Relaxed crystal structures

MnGa2I8 (C2/m), relaxed in r2SCAN+U+rVV10:
{"group": "C2/m", "cell": {"a": 14.489, "b": 8.667, "c": 6.838, "beta": 88.1}, "sites": [["Mn", "2a", 0, 0, 0], ["Ga", "4i", 0.1744, 0, 0.3831], ["I", "4i", 0.1751, 0, 0.7582], ["I", "4i", 0.3402, 0, 0.2617], ["I", "8j", 0.083, 0.2311, 0.2441]]}

CsMnI3 (P63/mmc), relaxed in r2SCAN+U+rVV10:
{"group": "P6_3/mmc", "cell": {"a": 8.152, "c": 6.883}, "sites": [["Cs", "2d", "1/3", "2/3", 0.75], ["Mn", "2a", 0, 0, 0], ["I", "6h", 0.166, 0.332, 0.25]]}

MnI2 (P-3m1), relaxed in r2SCAN+U+rVV10:
{"group": "P-3m1", "cell": {"a": 4.143, "c": 6.844}, "sites": [["Mn", "1a", 0, 0, 0], ["I", "2d", "1/3", "2/3", 0.2437]]}

MnNbI6 (Pnnm), relaxed in r2SCAN+U+rVV10:
{"group": "Pnnm", "cell": {"a": 7.127, "b": 6.693, "c": 12.323}, "sites": [["Mn", "2a", 0, 0, 0], ["Nb", "2c", 0, 0.5, 0], ["I", "4g", 0.3225, 0.2585, 0], ["I", "8h", 0.8384, 0.2594, 0.1617]]}

MnReI6 (P-62m), relaxed in r2SCAN+U+rVV10:
{"group": "P-62m", "cell": {"a": 7.097, "c": 13.143}, "sites": [["Re", "2e", 0, 0, 0.1073], ["Mn", "2e", 0, 0, 0.3855], ["I", "3f", 0.329, 0, 0], ["I", "6i", 0.6922, 0, 0.2316], ["I", "3g", 0.3312, 0, 0.5]]}

MnTcI6 (P-62m), relaxed in r2SCAN+U+rVV10:
{"group": "P-62m", "cell": {"a": 7.08, "c": 13.391}, "sites": [["Tc", "2e", 0, 0, 0.132], ["Mn", "2e", 0, 0, 0.3867], ["I", "3f", 0.3064, 0, 0], ["I", "6i", 0.6831, 0, 0.2409], ["I", "3g", 0.3317, 0, 0.5]]}

MnTcI6 (P-31m), relaxed in r2SCAN+U+rVV10:
{"group": "P-31m", "cell": {"a": 7.058, "c": 6.746}, "sites": [["Mn", "1a", 0, 0, 0], ["Tc", "1b", 0, 0, 0.5], ["I", "6k", 0.3175, 0, 0.2644]]}

MnWI5 (C2221), relaxed in r2SCAN+U+rVV10:
{"group": "C222_1", "cell": {"a": 23.109, "b": 6.887, "c": 6.584}, "sites": [["W", "4a", -0.0002, 0, 0], ["Mn", "4a", 0.2411, 0, 0], ["I", "4b", 0, 0.3277, 0.25], ["I", "8c", 0.0849, 0.8288, 0.2496], ["I", "8c", 0.1904, 0.2888, 0.2377]]}
